Relaxed structures from a DFT study of the etch step *WOCl + *Cl → WOCl2(g) (the W is an adatom, and takes Cl from the terrace) on W(110) with 3.5 Cl per nm² on its terrace

They can include metastable forms and reference structures, such as a clean host or a free molecule. Learned potentials proposed many of the starting structures, and made any amorphous part.

A slab (Cl5OW65), relaxed in r2SCAN+rVV10 with the first 32 atoms held:
71
Lattice="10.9511 0 0 -3.6504 10.3248 0 0 0 22.5" pbc="T T F"
W 0.913 1.291 6
W 3.65 1.291 6
W 6.388 1.291 6
W 9.126 1.291 6
W 0 3.872 6
W 2.738 3.872 6
W 5.475 3.872 6
W 8.213 3.872 6
W -0.913 6.453 6
W 1.825 6.453 6
W 4.563 6.453 6
W 7.301 6.453 6
W -1.825 9.034 6
W 0.913 9.034 6
W 3.65 9.034 6
W 6.388 9.034 6
W 0 0 8.235
W 2.738 0 8.235
W 5.476 0 8.235
W 8.213 0 8.235
W -0.913 2.581 8.235
W 1.825 2.581 8.235
W 4.563 2.581 8.235
W 7.301 2.581 8.235
W -1.825 5.162 8.235
W 0.913 5.162 8.235
W 3.65 5.162 8.235
W 6.388 5.162 8.235
W -2.738 7.744 8.235
W 0 7.744 8.235
W 2.738 7.744 8.235
W 5.475 7.744 8.235
W 2.736 3.842 10.421
W 6.416 9.046 10.421
W 0.917 1.287 10.484
W 3.665 1.281 10.493
W 6.398 1.294 10.477
W 9.13 1.296 10.48
W -0.003 3.866 10.48
W 5.476 3.872 10.49
W 8.213 3.872 10.466
W -0.912 6.443 10.477
W 1.822 6.449 10.485
W 4.557 6.457 10.463
W 7.301 6.452 10.49
W -1.811 9.024 10.493
W 0.939 9.015 10.507
W 3.653 9.039 10.485
W 2.731 0.005 12.638
W 1.877 2.568 12.644
W 4.518 2.599 12.643
W 7.336 2.554 12.649
W -1.788 5.138 12.649
W 0.952 5.148 12.606
W 3.646 5.126 12.638
W 5.508 7.76 12.638
W 8.182 7.78 12.643
W -3.621 10.28 12.644
W 4.59 10.292 12.606
W 9.976 2.625 12.662
W 6.395 5.158 12.727
W 0.054 7.689 12.716
W 1.895 10.292 12.716
W 2.774 7.718 12.865
Cl 0.337 1.697 14.543
Cl 5.845 1.829 14.578
W 4.543 6.468 14.607
Cl -1.601 6.786 14.578
Cl 0.305 9.464 14.586
O 3.039 7.53 14.835
Cl 6.382 5.165 15.373

A slab (Cl5OW65), relaxed in r2SCAN+rVV10 with the first 32 atoms held:
71
Lattice="10.9511 0 0 -3.6504 10.3248 0 0 0 22.5" pbc="T T F"
W 0.913 1.291 6
W 3.65 1.291 6
W 6.388 1.291 6
W 9.126 1.291 6
W 0 3.872 6
W 2.738 3.872 6
W 5.475 3.872 6
W 8.213 3.872 6
W -0.913 6.453 6
W 1.825 6.453 6
W 4.563 6.453 6
W 7.301 6.453 6
W -1.825 9.034 6
W 0.913 9.034 6
W 3.65 9.034 6
W 6.388 9.034 6
W 0 0 8.235
W 2.738 0 8.235
W 5.476 0 8.235
W 8.213 0 8.235
W -0.913 2.581 8.235
W 1.825 2.581 8.235
W 4.563 2.581 8.235
W 7.301 2.581 8.235
W -1.825 5.162 8.235
W 0.913 5.162 8.235
W 3.65 5.162 8.235
W 6.388 5.162 8.235
W -2.738 7.744 8.235
W 0 7.744 8.235
W 2.738 7.744 8.235
W 5.475 7.744 8.235
W 2.72 3.854 10.421
W 6.399 9.052 10.415
W 0.912 1.288 10.477
W 3.651 1.287 10.477
W 6.382 1.289 10.482
W 9.114 1.3 10.494
W -0.011 3.874 10.478
W 5.472 3.869 10.491
W 8.198 3.881 10.514
W -0.92 6.468 10.468
W 1.817 6.451 10.472
W 4.55 6.458 10.466
W 7.298 6.453 10.497
W -1.82 9.033 10.483
W 0.931 9.025 10.48
W 3.649 9.034 10.491
W 10.918 0.001 12.637
W -0.884 2.591 12.633
W 1.813 2.62 12.642
W 4.553 2.605 12.621
W 0.924 5.146 12.593
W 3.626 5.141 12.646
W 5.49 7.773 12.633
W 8.171 7.766 12.637
W -0.845 10.319 12.635
W 4.634 10.298 12.629
W 5.433 0.036 12.655
W 7.226 2.619 12.735
W -1.817 5.188 12.699
W -0.004 7.71 12.662
W 6.307 5.178 12.767
W 2.659 7.738 12.859
Cl 1.485 0.868 14.548
Cl 6.971 0.71 14.579
Cl 8.889 3.442 14.591
W 4.481 6.55 14.604
Cl -1.536 7.029 14.634
O 2.964 7.617 14.803
Cl 6.282 5.265 15.44

A slab (Cl5OW65), relaxed in r2SCAN+rVV10 with the first 32 atoms held:
71
Lattice="10.9511 0 0 -3.6504 10.3248 0 0 0 22.5" pbc="T T F"
W 0.913 1.291 6
W 3.65 1.291 6
W 6.388 1.291 6
W 9.126 1.291 6
W 0 3.872 6
W 2.738 3.872 6
W 5.475 3.872 6
W 8.213 3.872 6
W -0.913 6.453 6
W 1.825 6.453 6
W 4.563 6.453 6
W 7.301 6.453 6
W -1.825 9.034 6
W 0.913 9.034 6
W 3.65 9.034 6
W 6.388 9.034 6
W 0 0 8.235
W 2.738 0 8.235
W 5.476 0 8.235
W 8.213 0 8.235
W -0.913 2.581 8.235
W 1.825 2.581 8.235
W 4.563 2.581 8.235
W 7.301 2.581 8.235
W -1.825 5.162 8.235
W 0.913 5.162 8.235
W 3.65 5.162 8.235
W 6.388 5.162 8.235
W -2.738 7.744 8.235
W 0 7.744 8.235
W 2.738 7.744 8.235
W 5.475 7.744 8.235
W -0.022 3.845 10.437
W 3.671 9.059 10.442
W 0.916 1.283 10.479
W 3.659 1.29 10.461
W 6.383 1.294 10.486
W 9.114 1.296 10.495
W 2.731 3.871 10.473
W 5.468 3.868 10.477
W 8.199 3.876 10.482
W 7.302 6.45 10.486
W -0.919 6.462 10.473
W 1.819 6.459 10.466
W 4.563 6.454 10.484
W -1.802 9.022 10.503
W 0.909 9.038 10.472
W 6.408 9.029 10.492
W 5.429 0.031 12.636
W -0.842 2.548 12.641
W 1.835 2.582 12.615
W 4.523 2.621 12.613
W 0.906 5.139 12.619
W -1.813 5.159 12.623
W 6.351 5.168 12.65
W 2.76 7.751 12.619
W 4.619 10.273 12.64
W 10.892 0.056 12.665
W 7.258 2.642 12.734
W -2.683 7.69 12.739
W 5.43 7.786 12.65
W -0.87 10.313 12.663
W 3.63 5.147 12.756
W 0.026 7.709 12.826
Cl 6.929 0.793 14.549
Cl 8.887 3.533 14.576
W 1.781 6.492 14.603
Cl 6.639 6.795 14.578
Cl -2.37 9.531 14.557
O 0.28 7.545 14.821
Cl 3.595 5.177 15.409

A slab (Cl3W64), relaxed in r2SCAN+rVV10 with the first 32 atoms held:
67
Lattice="10.9511 0 0 -3.6504 10.3248 0 0 0 22.5" pbc="T T F"
W 0.913 1.291 6
W 3.65 1.291 6
W 6.388 1.291 6
W 9.126 1.291 6
W 0 3.872 6
W 2.738 3.872 6
W 5.475 3.872 6
W 8.213 3.872 6
W -0.913 6.453 6
W 1.825 6.453 6
W 4.563 6.453 6
W 7.301 6.453 6
W -1.825 9.034 6
W 0.913 9.034 6
W 3.65 9.034 6
W 6.388 9.034 6
W 0 0 8.235
W 2.738 0 8.235
W 5.476 0 8.235
W 8.213 0 8.235
W -0.913 2.581 8.235
W 1.825 2.581 8.235
W 4.563 2.581 8.235
W 7.301 2.581 8.235
W -1.825 5.162 8.235
W 0.913 5.162 8.235
W 3.65 5.162 8.235
W 6.388 5.162 8.235
W -2.738 7.744 8.235
W 0 7.744 8.235
W 2.738 7.744 8.235
W 5.475 7.744 8.235
W 0.913 1.283 10.479
W 3.661 1.289 10.469
W 6.385 1.288 10.49
W 9.116 1.298 10.499
W -0.007 3.872 10.479
W 2.735 3.869 10.468
W 5.48 3.869 10.485
W 8.214 3.876 10.489
W 7.305 6.445 10.468
W -0.917 6.464 10.47
W 1.825 6.454 10.479
W 4.565 6.456 10.468
W -1.828 9.036 10.49
W 0.9 9.034 10.471
W 3.648 9.041 10.48
W 6.395 9.037 10.479
W 1.814 2.605 12.628
W 4.518 2.62 12.63
W 0.92 5.163 12.625
W 3.653 5.161 12.644
W 6.335 5.193 12.629
W 0.047 7.71 12.626
W 2.739 7.737 12.626
W 5.449 7.747 12.629
W 2.783 0.006 12.668
W 5.434 0.008 12.668
W 10.892 0.041 12.671
W -0.838 2.547 12.66
W 7.246 2.62 12.725
W 9.106 5.199 12.667
W 8.222 7.698 12.667
W 4.62 10.267 12.66
Cl -2.384 9.428 14.545
Cl 6.928 0.786 14.563
Cl 8.866 3.532 14.562

A slab (Cl5OW65), relaxed in r2SCAN+rVV10 with the first 32 atoms held:
71
Lattice="10.9511 0 0 -3.6504 10.3248 0 0 0 22.5" pbc="T T F"
W 0.913 1.291 6
W 3.65 1.291 6
W 6.388 1.291 6
W 9.126 1.291 6
W 0 3.872 6
W 2.738 3.872 6
W 5.475 3.872 6
W 8.213 3.872 6
W -0.913 6.453 6
W 1.825 6.453 6
W 4.563 6.453 6
W 7.301 6.453 6
W -1.825 9.034 6
W 0.913 9.034 6
W 3.65 9.034 6
W 6.388 9.034 6
W 0 0 8.235
W 2.738 0 8.235
W 5.476 0 8.235
W 8.213 0 8.235
W -0.913 2.581 8.235
W 1.825 2.581 8.235
W 4.563 2.581 8.235
W 7.301 2.581 8.235
W -1.825 5.162 8.235
W 0.913 5.162 8.235
W 3.65 5.162 8.235
W 6.388 5.162 8.235
W -2.738 7.744 8.235
W 0 7.744 8.235
W 2.738 7.744 8.235
W 5.475 7.744 8.235
W 0.897 1.291 10.446
W 4.568 6.481 10.421
W 3.652 1.298 10.491
W 6.367 1.307 10.462
W 9.119 1.295 10.489
W -0.005 3.865 10.489
W 2.725 3.867 10.477
W 5.469 3.88 10.488
W 8.213 3.873 10.486
W -0.909 6.449 10.471
W 1.831 6.455 10.486
W 7.312 6.457 10.483
W -1.823 9.031 10.486
W 0.915 9.028 10.473
W 3.647 9.043 10.482
W 6.393 9.037 10.483
W 8.168 0.03 12.613
W 3.669 5.226 12.643
W 6.355 5.18 12.623
W 5.444 7.756 12.638
W -0.954 10.317 12.589
W 5.454 0.007 12.656
W 10.922 0.02 12.653
W -0.876 2.517 12.667
W 1.766 2.576 12.659
W 7.234 2.591 12.668
W 0.909 5.16 12.735
W 9.078 5.168 12.657
W -2.672 7.688 12.673
W -0.018 7.776 12.655
W 2.794 7.754 12.664
W 4.563 2.552 12.75
O 3.244 2.375 14.36
Cl 6.941 8.628 14.544
Cl 8.791 3.451 14.56
Cl 1.495 8.629 14.578
W 2.794 4.164 14.701
Cl 0.771 5.315 15.241
Cl 3.779 4.892 16.645

A slab (Cl5OW65), relaxed in r2SCAN+rVV10 with the first 32 atoms held:
71
Lattice="10.9511 0 0 -3.6504 10.3248 0 0 0 22.5" pbc="T T F"
W 0.913 1.291 6
W 3.65 1.291 6
W 6.388 1.291 6
W 9.126 1.291 6
W 0 3.872 6
W 2.738 3.872 6
W 5.475 3.872 6
W 8.213 3.872 6
W -0.913 6.453 6
W 1.825 6.453 6
W 4.563 6.453 6
W 7.301 6.453 6
W -1.825 9.034 6
W 0.913 9.034 6
W 3.65 9.034 6
W 6.388 9.034 6
W 0 0 8.235
W 2.738 0 8.235
W 5.476 0 8.235
W 8.213 0 8.235
W -0.913 2.581 8.235
W 1.825 2.581 8.235
W 4.563 2.581 8.235
W 7.301 2.581 8.235
W -1.825 5.162 8.235
W 0.913 5.162 8.235
W 3.65 5.162 8.235
W 6.388 5.162 8.235
W -2.738 7.744 8.235
W 0 7.744 8.235
W 2.738 7.744 8.235
W 5.475 7.744 8.235
W 3.675 9.064 10.442
W 0.932 1.286 10.471
W 3.658 1.285 10.48
W 6.388 1.29 10.471
W 9.13 1.289 10.482
W -0.011 3.861 10.461
W 2.743 3.88 10.485
W 5.469 3.888 10.479
W 8.207 3.874 10.485
W -0.899 6.445 10.465
W 1.817 6.447 10.478
W 7.299 6.445 10.487
W 4.556 6.452 10.476
W -1.822 9.023 10.476
W 0.921 9.036 10.484
W 6.395 9.032 10.483
W -0.877 2.553 12.608
W 1.78 2.555 12.602
W 4.535 2.585 12.638
W -2.692 7.716 12.607
W 2.755 7.796 12.627
W 8.171 0.062 12.65
W 7.341 2.564 12.658
W -1.808 5.142 12.655
W 0.854 5.14 12.663
W 3.645 5.109 12.743
W 6.31 5.206 12.668
W 0.005 7.716 12.747
W 5.522 7.726 12.656
W -3.606 10.312 12.681
W -0.937 10.318 12.663
W 1.88 10.317 12.659
O 2.335 4.971 14.367
Cl 4.208 0.899 14.554
Cl 7.631 4.293 14.56
Cl 5.798 9.433 14.552
W 1.888 6.757 14.702
Cl -0.136 7.891 15.268
Cl 2.914 7.519 16.613

A slab (Cl5OW65), relaxed in r2SCAN+rVV10 with the first 32 atoms held:
71
Lattice="10.9511 0 0 -3.6504 10.3248 0 0 0 22.5" pbc="T T F"
W 0.913 1.291 6
W 3.65 1.291 6
W 6.388 1.291 6
W 9.126 1.291 6
W 0 3.872 6
W 2.738 3.872 6
W 5.475 3.872 6
W 8.213 3.872 6
W -0.913 6.453 6
W 1.825 6.453 6
W 4.563 6.453 6
W 7.301 6.453 6
W -1.825 9.034 6
W 0.913 9.034 6
W 3.65 9.034 6
W 6.388 9.034 6
W 0 0 8.235
W 2.738 0 8.235
W 5.476 0 8.235
W 8.213 0 8.235
W -0.913 2.581 8.235
W 1.825 2.581 8.235
W 4.563 2.581 8.235
W 7.301 2.581 8.235
W -1.825 5.162 8.235
W 0.913 5.162 8.235
W 3.65 5.162 8.235
W 6.388 5.162 8.235
W -2.738 7.744 8.235
W 0 7.744 8.235
W 2.738 7.744 8.235
W 5.475 7.744 8.235
W 4.578 6.482 10.437
W 0.903 1.274 10.468
W 3.662 1.3 10.484
W 6.368 1.306 10.464
W 9.121 1.294 10.488
W -0.005 3.862 10.486
W 2.726 3.865 10.477
W 5.468 3.88 10.491
W 8.21 3.869 10.492
W -0.911 6.444 10.467
W 7.316 6.44 10.468
W 1.836 6.453 10.482
W -1.818 9.026 10.486
W 0.917 9.032 10.476
W 3.647 9.049 10.475
W 6.399 9.034 10.477
W 3.675 5.221 12.641
W 6.361 5.206 12.64
W 0.043 7.723 12.642
W 5.47 7.758 12.598
W -0.941 10.285 12.609
W 4.575 10.309 12.622
W 10.885 0.026 12.664
W -0.863 2.529 12.664
W 4.566 2.54 12.747
W 1.775 2.585 12.654
W 7.233 2.578 12.661
W 0.919 5.157 12.736
W 9.095 5.187 12.656
W -2.695 7.707 12.673
W 2.787 7.752 12.67
W 1.794 10.321 12.653
O 3.257 2.375 14.363
Cl 8.779 3.466 14.542
Cl 1.497 8.634 14.595
Cl -2.401 9.456 14.568
W 2.796 4.159 14.705
Cl 0.777 5.304 15.252
Cl 3.793 4.849 16.655
